Relaxed surfaces of Ti3N (R-3c)

Miller indices refer to the conventional cell with roughly a = 5.1 Å, c = 14.5 Å. A slab's termination, or an adsorbate's site, needn't be the most stable one. Unless it was free, the lattice is the bulk crystal's, which may come from another functional.

A (11-23) slab with O added as an adsorbate (16 N, 1 O and 48 Ti atoms), relaxed in RPBE with the first 33 atoms held:
65
Lattice="8.9736 0 0 -2.9912 11.0528 0 0 0 23.853" pbc="T T F"
N 5.936 4.743 6.723
N -1.506 7.977 7.037
N 0 2.369 7.052
Ti 5.969 6.609 7.07
Ti 4.519 0.81 7.165
Ti 7.556 0.898 7.177
Ti 1.522 0.978 7.191
Ti 2.881 6.408 7.194
Ti -0.045 6.508 7.232
Ti 4.451 3.768 7.449
Ti 7.525 3.816 7.403
Ti 1.346 3.9 7.489
Ti -0.103 9.426 7.507
Ti 3.015 9.387 7.51
Ti 6.083 9.469 7.551
N 3.008 0.254 8.403
N 1.429 5.767 8.425
Ti 3.051 2.14 9.31
Ti -0.065 2.154 9.315
Ti -1.592 7.685 9.301
Ti 1.514 7.682 9.315
Ti 5.993 2.165 9.369
Ti 4.455 7.686 9.357
N 4.507 3.642 9.496
N 2.994 9.162 9.539
Ti 2.977 5.08 9.638
Ti 5.911 5.171 9.721
Ti 1.502 10.608 9.661
Ti 0.029 5.083 9.781
Ti -1.418 10.672 9.764
Ti 4.417 10.676 9.76
N 7.5 1.493 10.692
N 5.961 7.007 10.661
Ti 7.553 3.331 11.624
Ti 4.454 3.416 11.571
Ti 2.905 8.878 11.577
Ti 6.048 8.879 11.604
Ti 1.512 3.412 11.706
Ti -0.011 8.942 11.691
N -1.504 10.398 11.83
N -0.013 4.852 11.854
Ti 0.025 0.814 12.003
Ti 2.969 0.814 12.04
Ti 6.071 0.822 12.048
Ti -1.506 6.323 11.98
Ti 1.446 6.348 12.043
Ti 4.548 6.341 12.036
N 3.051 2.732 12.931
N 1.481 8.229 12.938
Ti 1.619 10.121 13.807
Ti 4.355 10.073 13.753
Ti 3.131 4.6 13.864
Ti 0.034 4.72 13.896
Ti 5.925 4.67 13.948
Ti -1.542 10.08 13.863
Ti 4.526 1.99 14.117
Ti 1.586 2.091 14.141
Ti 2.987 7.534 14.159
Ti 5.937 7.58 14.246
Ti -0.013 7.692 14.223
N 5.988 0.521 14.309
Ti 7.475 1.899 14.284
N 4.477 6.12 14.292
N 7.519 3.764 14.647
O -1.561 8.493 15.094

A (11-23) slab with O added as an adsorbate (16 N, 1 O and 48 Ti atoms), relaxed in RPBE with the first 33 atoms held:
65
Lattice="8.9736 0 0 -2.9912 11.0528 0 0 0 23.853" pbc="T T F"
N 5.936 4.743 6.723
N -1.506 7.977 7.037
N 0 2.369 7.052
Ti 5.969 6.609 7.07
Ti 4.519 0.81 7.165
Ti 7.556 0.898 7.177
Ti 1.522 0.978 7.191
Ti 2.881 6.408 7.194
Ti -0.045 6.508 7.232
Ti 4.451 3.768 7.449
Ti 7.525 3.816 7.403
Ti 1.346 3.9 7.489
Ti -0.103 9.426 7.507
Ti 3.015 9.387 7.51
Ti 6.083 9.469 7.551
N 3.008 0.254 8.403
N 1.429 5.767 8.425
Ti 3.051 2.14 9.31
Ti -0.065 2.154 9.315
Ti -1.592 7.685 9.301
Ti 1.514 7.682 9.315
Ti 5.993 2.165 9.369
Ti 4.455 7.686 9.357
N 4.507 3.642 9.496
N 2.994 9.162 9.539
Ti 2.977 5.08 9.638
Ti 5.911 5.171 9.721
Ti 1.502 10.608 9.661
Ti 0.029 5.083 9.781
Ti -1.418 10.672 9.764
Ti 4.417 10.676 9.76
N 7.5 1.493 10.692
N 5.961 7.007 10.661
Ti 7.552 3.342 11.623
Ti 4.457 3.416 11.579
Ti 2.932 8.89 11.591
Ti 6.045 8.869 11.594
Ti 1.501 3.425 11.704
Ti 0 8.944 11.704
N -1.501 10.39 11.812
N -0.018 4.864 11.866
Ti 0.005 0.807 11.995
Ti 2.977 0.833 12.025
Ti 6.054 0.836 12.049
Ti -1.505 6.335 11.986
Ti 4.552 6.337 12.035
Ti 1.441 6.361 12.047
N 3.034 2.745 12.934
N 1.502 8.25 12.955
Ti 1.616 10.13 13.85
Ti -1.529 10.192 13.83
Ti 4.441 10.177 13.848
Ti 3.131 4.604 13.875
Ti 0.02 4.721 13.919
Ti 5.919 4.684 13.95
Ti 4.489 2.001 14.131
Ti 1.553 2.073 14.109
Ti 5.924 7.604 14.146
Ti 2.989 7.535 14.158
Ti -0.006 7.691 14.195
O 0.044 0.573 14.33
N 5.974 0.559 14.321
Ti 7.48 1.905 14.298
N 4.489 6.139 14.3
N 7.499 3.776 14.662

A (11-23) slab (16 N and 48 Ti atoms), relaxed in RPBE with the first 33 atoms held:
64
Lattice="8.9736 0 0 -2.9912 11.0528 0 0 0 23.853" pbc="T T F"
N 5.936 4.743 6.723
N -1.506 7.977 7.037
N 0 2.369 7.052
Ti 5.969 6.609 7.07
Ti 4.519 0.81 7.165
Ti 7.556 0.898 7.177
Ti 1.522 0.978 7.191
Ti 2.881 6.408 7.194
Ti -0.045 6.508 7.232
Ti 4.451 3.768 7.449
Ti 7.525 3.816 7.403
Ti 1.346 3.9 7.489
Ti -0.103 9.426 7.507
Ti 3.015 9.387 7.51
Ti 6.083 9.469 7.551
N 3.008 0.254 8.403
N 1.429 5.767 8.425
Ti 3.051 2.14 9.31
Ti -0.065 2.154 9.315
Ti -1.592 7.685 9.301
Ti 1.514 7.682 9.315
Ti 5.993 2.165 9.369
Ti 4.455 7.686 9.357
N 4.507 3.642 9.496
N 2.994 9.162 9.539
Ti 2.977 5.08 9.638
Ti 5.911 5.171 9.721
Ti 1.502 10.608 9.661
Ti 0.029 5.083 9.781
Ti -1.418 10.672 9.764
Ti 4.417 10.676 9.76
N 7.5 1.493 10.692
N 5.961 7.007 10.661
Ti 7.55 3.329 11.632
Ti 4.46 3.417 11.573
Ti 2.914 8.88 11.589
Ti 6.051 8.876 11.594
Ti 1.51 3.42 11.716
Ti -0.007 8.945 11.691
N -1.499 10.391 11.814
N -0.02 4.858 11.858
Ti 0.032 0.814 11.997
Ti 2.973 0.818 12.037
Ti -1.508 6.334 11.985
Ti 4.551 6.344 12.039
Ti 1.435 6.36 12.043
Ti 6.08 0.815 12.053
N 3.058 2.732 12.928
N 1.478 8.246 12.95
Ti 1.597 10.126 13.844
Ti 4.385 10.085 13.804
Ti -1.518 10.166 13.843
Ti 3.141 4.599 13.864
Ti 0.035 4.733 13.905
Ti 5.934 4.684 13.955
Ti 4.53 1.99 14.124
Ti 1.605 2.093 14.158
Ti 2.964 7.521 14.163
Ti 5.902 7.603 14.174
Ti -0.034 7.691 14.189
N 5.992 0.523 14.316
Ti 7.489 1.893 14.284
N 4.485 6.131 14.3
N 7.527 3.757 14.635

A (11-23) slab with CO added as an adsorbate (1 C, 16 N, 1 O and 48 Ti atoms), relaxed in RPBE with the first 33 atoms held:
66
Lattice="8.9736 0 0 -2.9912 11.0528 0 0 0 23.853" pbc="T T F"
N 5.936 4.743 6.723
N -1.506 7.977 7.037
N 0 2.369 7.052
Ti 5.969 6.609 7.07
Ti 4.519 0.81 7.165
Ti 7.556 0.898 7.177
Ti 1.522 0.978 7.191
Ti 2.881 6.408 7.194
Ti -0.045 6.508 7.232
Ti 4.451 3.768 7.449
Ti 7.525 3.816 7.403
Ti 1.346 3.9 7.489
Ti -0.103 9.426 7.507
Ti 3.015 9.387 7.51
Ti 6.083 9.469 7.551
N 3.008 0.254 8.403
N 1.429 5.767 8.425
Ti 3.051 2.14 9.31
Ti -0.065 2.154 9.315
Ti -1.592 7.685 9.301
Ti 1.514 7.682 9.315
Ti 5.993 2.165 9.369
Ti 4.455 7.686 9.357
N 4.507 3.642 9.496
N 2.994 9.162 9.539
Ti 2.977 5.08 9.638
Ti 5.911 5.171 9.721
Ti 1.502 10.608 9.661
Ti 0.029 5.083 9.781
Ti -1.418 10.672 9.764
Ti 4.417 10.676 9.76
N 7.5 1.493 10.692
N 5.961 7.007 10.661
Ti 7.554 3.338 11.607
Ti 4.459 3.414 11.571
Ti 2.932 8.892 11.586
Ti 6.05 8.865 11.602
Ti 1.499 3.428 11.687
Ti -0.011 8.945 11.701
N -1.511 10.389 11.833
N -0.027 4.866 11.862
Ti 2.956 0.84 12.028
Ti 6.05 0.828 12.042
Ti -1.511 6.337 11.985
Ti 4.548 6.337 12.031
Ti 1.44 6.356 12.038
Ti 0.013 0.808 12.067
N 3.009 2.763 12.931
N 1.501 8.244 12.941
Ti 1.604 10.113 13.832
Ti 3.117 4.62 13.853
Ti 0.006 4.733 13.914
Ti -1.497 10.207 13.906
Ti 4.418 10.178 13.877
Ti 5.914 4.691 13.967
Ti 4.483 2.012 14.091
Ti 5.915 7.586 14.138
Ti 1.53 2.074 14.155
Ti 2.973 7.521 14.16
Ti -0.002 7.674 14.185
N 5.913 0.56 14.303
Ti 7.381 1.95 14.328
N 4.477 6.136 14.3
C -0.067 0.578 14.414
N 7.5 3.841 14.714
O 1.088 0.504 15.314

A (11-23) slab with H added as an adsorbate (1 H, 16 N and 48 Ti atoms), relaxed in RPBE with the first 33 atoms held:
65
Lattice="8.9736 0 0 -2.9912 11.0528 0 0 0 23.853" pbc="T T F"
N 5.936 4.743 6.723
N -1.506 7.977 7.037
N 0 2.369 7.052
Ti 5.969 6.609 7.07
Ti 4.519 0.81 7.165
Ti 7.556 0.898 7.177
Ti 1.522 0.978 7.191
Ti 2.881 6.408 7.194
Ti -0.045 6.508 7.232
Ti 4.451 3.768 7.449
Ti 7.525 3.816 7.403
Ti 1.346 3.9 7.489
Ti -0.103 9.426 7.507
Ti 3.015 9.387 7.51
Ti 6.083 9.469 7.551
N 3.008 0.254 8.403
N 1.429 5.767 8.425
Ti 3.051 2.14 9.31
Ti -0.065 2.154 9.315
Ti -1.592 7.685 9.301
Ti 1.514 7.682 9.315
Ti 5.993 2.165 9.369
Ti 4.455 7.686 9.357
N 4.507 3.642 9.496
N 2.994 9.162 9.539
Ti 2.977 5.08 9.638
Ti 5.911 5.171 9.721
Ti 1.502 10.608 9.661
Ti 0.029 5.083 9.781
Ti -1.418 10.672 9.764
Ti 4.417 10.676 9.76
N 7.5 1.493 10.692
N 5.961 7.007 10.661
Ti 7.548 3.329 11.635
Ti 4.458 3.422 11.572
Ti 2.902 8.877 11.583
Ti 6.056 8.872 11.603
Ti 1.512 3.418 11.721
Ti -0.005 8.945 11.679
N -1.495 10.392 11.82
N -0.018 4.857 11.857
Ti 0.033 0.812 11.992
Ti 2.974 0.819 12.038
Ti 6.077 0.815 12.048
Ti -1.505 6.331 11.98
Ti 1.438 6.358 12.041
Ti 4.549 6.356 12.04
N 3.061 2.732 12.932
N 1.474 8.242 12.955
Ti -1.54 10.142 13.843
Ti 1.605 10.137 13.831
Ti 4.379 10.075 13.773
Ti 3.143 4.602 13.864
Ti 0.041 4.732 13.902
Ti 5.935 4.692 13.938
Ti 4.538 1.997 14.117
Ti 1.612 2.079 14.162
Ti 2.96 7.529 14.166
Ti 5.922 7.591 14.213
Ti -0.055 7.697 14.157
N 5.998 0.52 14.31
Ti 7.506 1.877 14.278
N 4.482 6.15 14.293
N 7.522 3.749 14.603
H -1.572 8.57 15.11

A (11-23) slab with H added as an adsorbate (1 H, 16 N and 48 Ti atoms), relaxed in RPBE with the first 33 atoms held:
65
Lattice="8.9736 0 0 -2.9912 11.0528 0 0 0 23.853" pbc="T T F"
N 5.936 4.743 6.723
N -1.506 7.977 7.037
N 0 2.369 7.052
Ti 5.969 6.609 7.07
Ti 4.519 0.81 7.165
Ti 7.556 0.898 7.177
Ti 1.522 0.978 7.191
Ti 2.881 6.408 7.194
Ti -0.045 6.508 7.232
Ti 4.451 3.768 7.449
Ti 7.525 3.816 7.403
Ti 1.346 3.9 7.489
Ti -0.103 9.426 7.507
Ti 3.015 9.387 7.51
Ti 6.083 9.469 7.551
N 3.008 0.254 8.403
N 1.429 5.767 8.425
Ti 3.051 2.14 9.31
Ti -0.065 2.154 9.315
Ti -1.592 7.685 9.301
Ti 1.514 7.682 9.315
Ti 5.993 2.165 9.369
Ti 4.455 7.686 9.357
N 4.507 3.642 9.496
N 2.994 9.162 9.539
Ti 2.977 5.08 9.638
Ti 5.911 5.171 9.721
Ti 1.502 10.608 9.661
Ti 0.029 5.083 9.781
Ti -1.418 10.672 9.764
Ti 4.417 10.676 9.76
N 7.5 1.493 10.692
N 5.961 7.007 10.661
Ti 7.547 3.33 11.633
Ti 4.458 3.413 11.572
Ti 2.933 8.893 11.596
Ti 6.04 8.879 11.578
Ti 1.51 3.418 11.71
Ti -0.004 8.952 11.685
N -1.493 10.388 11.82
N -0.021 4.859 11.853
Ti 0.026 0.807 11.994
Ti 2.97 0.82 12.038
Ti -1.498 6.347 11.99
Ti 4.546 6.341 12.035
Ti 1.439 6.363 12.028
Ti 6.078 0.806 12.058
N 3.054 2.731 12.93
N 1.484 8.255 12.95
Ti -1.61 10.13 13.844
Ti 3.132 4.594 13.865
Ti 0.044 4.731 13.9
Ti 1.604 10.129 13.86
Ti 4.42 10.096 13.897
Ti 5.936 4.693 13.956
Ti 4.53 1.995 14.121
Ti 1.595 2.086 14.149
Ti -0.037 7.673 14.142
Ti 2.94 7.503 14.162
Ti 5.842 7.642 14.196
N 5.986 0.523 14.323
Ti 7.479 1.906 14.283
N 4.475 6.128 14.301
N 7.527 3.77 14.629
H 5.931 9.412 15.024

A (11-23) slab with S added as an adsorbate (16 N, 1 S and 48 Ti atoms), relaxed in RPBE with the first 33 atoms held:
65
Lattice="8.9736 0 0 -2.9912 11.0528 0 0 0 23.853" pbc="T T F"
N 5.936 4.743 6.723
N -1.506 7.977 7.037
N 0 2.369 7.052
Ti 5.969 6.609 7.07
Ti 4.519 0.81 7.165
Ti 7.556 0.898 7.177
Ti 1.522 0.978 7.191
Ti 2.881 6.408 7.194
Ti -0.045 6.508 7.232
Ti 4.451 3.768 7.449
Ti 7.525 3.816 7.403
Ti 1.346 3.9 7.489
Ti -0.103 9.426 7.507
Ti 3.015 9.387 7.51
Ti 6.083 9.469 7.551
N 3.008 0.254 8.403
N 1.429 5.767 8.425
Ti 3.051 2.14 9.31
Ti -0.065 2.154 9.315
Ti -1.592 7.685 9.301
Ti 1.514 7.682 9.315
Ti 5.993 2.165 9.369
Ti 4.455 7.686 9.357
N 4.507 3.642 9.496
N 2.994 9.162 9.539
Ti 2.977 5.08 9.638
Ti 5.911 5.171 9.721
Ti 1.502 10.608 9.661
Ti 0.029 5.083 9.781
Ti -1.418 10.672 9.764
Ti 4.417 10.676 9.76
N 7.5 1.493 10.692
N 5.961 7.007 10.661
Ti 7.55 3.33 11.627
Ti 4.454 3.414 11.567
Ti 2.913 8.883 11.581
Ti 6.047 8.876 11.608
Ti 1.51 3.416 11.699
Ti -0.008 8.946 11.697
N -1.506 10.396 11.82
N -0.02 4.854 11.853
Ti 0.024 0.816 12.001
Ti 2.975 0.815 12.035
Ti -1.505 6.332 11.995
Ti 4.55 6.34 12.034
Ti 1.439 6.351 12.037
Ti 6.076 0.817 12.055
N 3.05 2.727 12.921
N 1.484 8.233 12.936
Ti 1.621 10.121 13.82
Ti 4.364 10.07 13.779
Ti -1.528 10.159 13.843
Ti 3.123 4.59 13.854
Ti 0.046 4.719 13.892
Ti 5.925 4.658 13.946
Ti 4.525 1.992 14.115
Ti 1.59 2.099 14.144
Ti 2.971 7.522 14.153
Ti 0.032 7.67 14.238
N 5.988 0.524 14.318
Ti 7.475 1.897 14.285
N 4.463 6.105 14.284
Ti 5.878 7.561 14.263
N 7.525 3.761 14.632
S -1.592 8.622 15.772

A (11-23) slab with S added as an adsorbate (16 N, 1 S and 48 Ti atoms), relaxed in RPBE with the first 33 atoms held:
65
Lattice="8.9736 0 0 -2.9912 11.0528 0 0 0 23.853" pbc="T T F"
N 5.936 4.743 6.723
N -1.506 7.977 7.037
N 0 2.369 7.052
Ti 5.969 6.609 7.07
Ti 4.519 0.81 7.165
Ti 7.556 0.898 7.177
Ti 1.522 0.978 7.191
Ti 2.881 6.408 7.194
Ti -0.045 6.508 7.232
Ti 4.451 3.768 7.449
Ti 7.525 3.816 7.403
Ti 1.346 3.9 7.489
Ti -0.103 9.426 7.507
Ti 3.015 9.387 7.51
Ti 6.083 9.469 7.551
N 3.008 0.254 8.403
N 1.429 5.767 8.425
Ti 3.051 2.14 9.31
Ti -0.065 2.154 9.315
Ti -1.592 7.685 9.301
Ti 1.514 7.682 9.315
Ti 5.993 2.165 9.369
Ti 4.455 7.686 9.357
N 4.507 3.642 9.496
N 2.994 9.162 9.539
Ti 2.977 5.08 9.638
Ti 5.911 5.171 9.721
Ti 1.502 10.608 9.661
Ti 0.029 5.083 9.781
Ti -1.418 10.672 9.764
Ti 4.417 10.676 9.76
N 7.5 1.493 10.692
N 5.961 7.007 10.661
Ti 7.559 3.33 11.631
Ti 4.459 3.409 11.574
Ti 2.951 8.9 11.594
Ti 6.026 8.871 11.601
Ti 1.509 3.426 11.701
Ti -0.003 8.941 11.68
N -1.498 10.377 11.817
Ti 0.034 0.788 11.934
N -0.017 4.864 11.858
Ti 2.969 0.826 12.039
Ti -1.506 6.339 11.987
Ti 4.543 6.33 12.023
Ti 1.443 6.361 12.037
Ti 6.088 0.819 12.077
N 3.025 2.738 12.926
N 1.505 8.248 12.94
Ti 1.594 10.121 13.829
Ti 3.126 4.598 13.863
Ti 0.023 4.733 13.904
Ti 5.917 4.677 13.941
Ti -1.466 10.156 13.852
Ti 4.395 10.15 14.018
Ti 4.499 2.009 14.118
Ti 1.568 2.091 14.187
Ti 2.988 7.532 14.158
Ti 5.881 7.6 14.151
Ti -0.006 7.682 14.17
N 5.933 0.559 14.302
N 4.48 6.12 14.292
Ti 7.457 1.939 14.402
N 7.501 3.815 14.678
S 0.127 0.424 15.382

A (11-23) slab with OH added as an adsorbate (1 H, 16 N, 1 O and 48 Ti atoms), relaxed in RPBE with the first 41 atoms held:
66
Lattice="8.9736 0 0 -2.9912 11.0528 0 0 0 23.853" pbc="T T F"
N 5.936 4.743 6.723
N -1.506 7.977 7.037
N 0 2.369 7.052
Ti 5.969 6.609 7.07
Ti 4.519 0.81 7.165
Ti 7.556 0.898 7.177
Ti 1.522 0.978 7.19
Ti 2.881 6.408 7.194
Ti -0.045 6.508 7.232
Ti 4.451 3.768 7.449
Ti 7.525 3.816 7.403
Ti 1.346 3.9 7.489
Ti -0.103 9.426 7.507
Ti 3.015 9.387 7.51
Ti 6.083 9.469 7.551
N 3.008 0.254 8.403
N 1.429 5.767 8.425
Ti 3.051 2.14 9.31
Ti -0.065 2.154 9.315
Ti -1.592 7.685 9.301
Ti 1.514 7.682 9.315
Ti 5.993 2.165 9.369
Ti 4.455 7.686 9.357
N 4.507 3.642 9.496
N 2.994 9.162 9.539
Ti 2.977 5.08 9.638
Ti 5.911 5.171 9.721
Ti 1.502 10.608 9.661
Ti 0.029 5.083 9.781
Ti -1.418 10.672 9.764
Ti 4.417 10.676 9.76
N 7.5 1.493 10.692
N 5.961 7.007 10.661
Ti 7.55 3.329 11.632
Ti 4.458 3.416 11.572
Ti 2.913 8.881 11.589
Ti 6.052 8.876 11.593
Ti 1.51 3.42 11.715
Ti -0.007 8.945 11.692
N -1.498 10.391 11.814
N -0.02 4.858 11.857
Ti 0.029 0.812 11.994
Ti 2.975 0.821 12.031
Ti 6.077 0.82 12.05
Ti -1.506 6.336 11.994
Ti 4.546 6.347 12.034
Ti 1.441 6.352 12.04
N 3.055 2.729 12.929
N 1.488 8.236 12.936
Ti 1.614 10.127 13.818
Ti 4.361 10.076 13.764
Ti -1.522 10.15 13.826
Ti 3.136 4.596 13.861
Ti 0.043 4.728 13.9
Ti 5.932 4.669 13.938
Ti 4.525 1.985 14.122
Ti 1.599 2.073 14.151
Ti 2.968 7.532 14.171
Ti 5.896 7.57 14.234
Ti 0.017 7.686 14.2
N 5.993 0.522 14.309
Ti 7.494 1.886 14.287
N 4.478 6.129 14.288
N 7.524 3.758 14.631
O -1.581 8.491 15.322
H -1.546 8.706 16.27

A (11-23) slab with OH added as an adsorbate (1 H, 16 N, 1 O and 48 Ti atoms), relaxed in RPBE with the first 41 atoms held:
66
Lattice="8.9736 0 0 -2.9912 11.0528 0 0 0 23.853" pbc="T T F"
N 5.936 4.743 6.723
N -1.506 7.977 7.037
N 0 2.369 7.052
Ti 5.969 6.609 7.07
Ti 4.519 0.81 7.165
Ti 7.556 0.898 7.177
Ti 1.522 0.978 7.19
Ti 2.881 6.408 7.194
Ti -0.045 6.508 7.232
Ti 4.451 3.768 7.449
Ti 7.525 3.816 7.403
Ti 1.346 3.9 7.489
Ti -0.103 9.426 7.507
Ti 3.015 9.387 7.51
Ti 6.083 9.469 7.551
N 3.008 0.254 8.403
N 1.429 5.767 8.425
Ti 3.051 2.14 9.31
Ti -0.065 2.154 9.315
Ti -1.592 7.685 9.301
Ti 1.514 7.682 9.315
Ti 5.993 2.165 9.369
Ti 4.455 7.686 9.357
N 4.507 3.642 9.496
N 2.994 9.162 9.539
Ti 2.977 5.08 9.638
Ti 5.911 5.171 9.721
Ti 1.502 10.608 9.661
Ti 0.029 5.083 9.781
Ti -1.418 10.672 9.764
Ti 4.417 10.676 9.76
N 7.5 1.493 10.692
N 5.961 7.007 10.661
Ti 7.55 3.329 11.632
Ti 4.458 3.416 11.572
Ti 2.913 8.881 11.589
Ti 6.052 8.876 11.593
Ti 1.51 3.42 11.715
Ti -0.007 8.945 11.692
N -1.498 10.391 11.814
N -0.02 4.858 11.857
Ti 0.035 0.818 11.983
Ti 2.974 0.811 12.041
Ti 6.077 0.809 12.046
Ti -1.508 6.329 11.978
Ti 4.553 6.349 12.036
Ti 1.436 6.347 12.068
N 3.059 2.727 12.93
N 1.487 8.239 12.925
Ti 4.407 10.081 13.75
Ti -1.58 10.154 13.829
Ti 3.143 4.596 13.858
Ti 0.02 4.729 13.904
Ti 5.93 4.693 13.935
Ti 1.616 10.109 13.87
Ti 4.532 1.968 14.114
Ti 1.608 2.079 14.157
Ti 2.968 7.517 14.239
Ti 5.922 7.613 14.176
Ti -0.031 7.681 14.207
N 6.006 0.504 14.311
Ti 7.499 1.878 14.274
N 4.479 6.148 14.287
N 7.508 3.747 14.619
O 1.487 8.415 15.466
H 1.461 8.555 16.425

A (01-12) slab with Ti8 beyond the crystal's formula (12 N and 44 Ti atoms), relaxed in r2SCAN:
56
Lattice="5.6644 0 0 0 10.263 0 0 0 28.6864" pbc="T T F"
Ti 4.4 0.874 7.643
Ti 1.574 1.7 7.639
Ti 3.642 3.288 8.715
Ti 3.651 8.622 8.747
Ti 0.81 9.55 8.702
Ti 0.821 4.204 8.76
Ti 2.812 0.88 10.009
Ti 5.642 1.693 10.007
Ti 2.813 6.008 9.977
Ti 5.647 6.814 9.979
N 1.033 5.155 10.509
N 3.864 7.67 10.496
N 3.852 2.578 10.614
N 1.018 10.257 10.602
Ti 2.08 3.472 11.135
Ti 4.929 4.249 11.14
Ti 2.094 8.584 11.122
Ti 4.91 9.355 11.115
Ti 1.273 5.924 12.434
Ti 4.096 6.903 12.424
Ti 1.254 0.786 12.471
Ti 4.094 1.784 12.481
Ti 3.303 9.379 13.72
Ti 0.466 3.451 13.757
Ti 3.295 4.244 13.796
Ti 0.467 8.584 13.759
N 1.523 0 14.343
N 1.523 5.131 14.343
N 4.353 7.695 14.319
N 4.358 2.568 14.368
Ti 2.579 1.679 14.927
Ti 5.416 6.019 14.89
Ti 2.581 6.812 14.93
Ti 5.409 0.884 14.966
Ti 4.618 8.479 16.205
Ti 1.792 9.477 16.215
Ti 4.615 3.36 16.263
Ti 1.774 4.339 16.253
Ti 3.782 6.014 17.546
Ti 3.801 0.908 17.571
Ti 0.953 1.679 17.564
Ti 0.967 6.791 17.552
N 2.029 0.006 18.084
N 4.859 7.685 18.072
N 4.847 2.593 18.19
N 2.013 5.108 18.177
Ti 3.064 3.449 18.708
Ti 0.233 4.255 18.71
Ti 3.069 8.57 18.679
Ti 0.235 9.383 18.677
Ti 5.061 1.641 19.939
Ti 2.226 6.059 19.926
Ti 2.237 0.713 19.984
Ti 5.069 6.975 19.971
Ti 1.473 8.563 21.048
Ti 4.311 9.389 21.043

A (01-12) slab with Ti12 beyond the crystal's formula (8 N and 36 Ti atoms), relaxed in r2SCAN:
44
Lattice="5.6644 0 0 0 10.263 0 0 0 26.063" pbc="T T F"
Ti 3.699 3.49 7.578
Ti 0.862 4.173 7.573
Ti 0.035 6.739 8.635
Ti 2.874 0.935 8.657
Ti 5.632 1.711 8.716
Ti 2.794 5.969 8.701
N 3.867 2.558 9.328
N 1.03 5.117 9.308
Ti 2.081 3.426 9.896
Ti 4.909 4.258 9.901
Ti 2.004 8.508 9.921
Ti 4.838 9.44 9.907
Ti 1.28 0.781 11.12
Ti 1.301 5.939 11.144
Ti 4.108 6.925 11.092
Ti 4.15 1.744 11.173
Ti 0.442 8.618 12.439
Ti 3.278 9.367 12.424
Ti 0.482 3.445 12.496
Ti 3.313 4.229 12.498
N 1.523 0 13.032
N 1.523 5.131 13.032
N 4.349 7.702 13.003
N 4.362 2.561 13.06
Ti 5.433 0.896 13.639
Ti 2.604 1.645 13.624
Ti 5.398 6.034 13.565
Ti 2.565 6.818 13.567
Ti 1.746 4.324 14.919
Ti 4.561 8.519 14.89
Ti 1.766 9.482 14.943
Ti 4.603 3.338 14.971
Ti 1.043 1.755 16.142
Ti 3.873 0.823 16.156
Ti 3.802 6.005 16.162
Ti 0.965 6.837 16.167
N 4.844 7.705 16.735
N 2.017 5.146 16.755
Ti 3.079 8.552 17.347
Ti 3.012 3.524 17.428
Ti 0.253 4.294 17.362
Ti 0.173 9.328 17.406
Ti 2.184 6.09 18.49
Ti 5.012 6.773 18.485

A (01-12) slab with Ti32 beyond the crystal's formula (4 N and 44 Ti atoms), relaxed in r2SCAN:
48
Lattice="5.6644 0 0 0 10.263 0 0 0 28.6864" pbc="T T F"
Ti 4.416 0.86 7.83
Ti 1.584 1.708 7.828
Ti 3.659 3.281 8.823
Ti 0.856 4.19 8.826
Ti 3.692 8.641 8.813
Ti 0.831 9.548 8.808
Ti 2.873 5.933 10.003
Ti 0.037 6.888 10.009
Ti 2.89 0.774 10.074
Ti 0.061 1.789 10.072
Ti 2.16 8.496 11.145
Ti 4.992 9.382 11.134
Ti 2.161 3.445 11.151
Ti 4.991 4.33 11.163
Ti 1.299 0.89 12.512
Ti 4.136 1.685 12.513
Ti 1.339 6.009 12.465
Ti 4.166 6.812 12.463
Ti 0.442 3.482 13.738
Ti 0.448 8.616 13.737
Ti 3.279 9.342 13.705
Ti 3.274 4.217 13.77
N 1.523 0 14.343
N 1.523 5.131 14.343
N 4.357 7.696 14.328
N 4.354 2.567 14.358
Ti 2.599 1.647 14.95
Ti 5.437 6.046 14.917
Ti 2.604 6.781 14.948
Ti 5.432 0.921 14.981
Ti 4.545 3.451 16.224
Ti 1.708 4.254 16.222
Ti 4.575 8.578 16.174
Ti 1.748 9.373 16.175
Ti 0.887 1.767 17.541
Ti 3.72 5.933 17.523
Ti 0.886 6.818 17.535
Ti 3.719 0.881 17.553
Ti 2.986 8.474 18.614
Ti 0.157 9.489 18.612
Ti 3.01 3.375 18.678
Ti 0.174 4.33 18.684
Ti 2.216 0.715 19.879
Ti 5.019 1.622 19.874
Ti 2.191 6.073 19.861
Ti 5.052 6.982 19.863
Ti 1.463 8.555 20.858
Ti 4.295 9.403 20.857

A (01-12) slab with Ti2 beyond the crystal's formula (6 N and 20 Ti atoms), relaxed in r2SCAN:
26
Lattice="5.1315 0 0 0 5.6644 0 0 0 26.063" pbc="T T F"
Ti 0.937 0.887 7.515
Ti 1.628 3.719 7.515
Ti 4.273 2.802 8.673
Ti 3.424 5.634 8.673
N 5.109 1.04 9.236
N 2.588 3.872 9.236
Ti 1.678 2.118 9.84
Ti 0.888 4.95 9.84
Ti 4.336 1.273 11.138
Ti 3.361 4.105 11.138
Ti 1.676 0.464 12.455
Ti 0.89 3.296 12.455
N 0 1.523 13.032
N 2.566 4.356 13.032
Ti 3.455 2.583 13.608
Ti 4.242 5.415 13.608
Ti 0.795 1.773 14.925
Ti 1.77 4.606 14.925
Ti 3.454 0.929 16.223
Ti 4.244 3.761 16.223
N 0.022 2.007 16.827
N 2.544 4.839 16.827
Ti 0.858 0.245 17.39
Ti 1.708 3.077 17.39
Ti 4.194 2.16 18.548
Ti 3.503 4.992 18.548
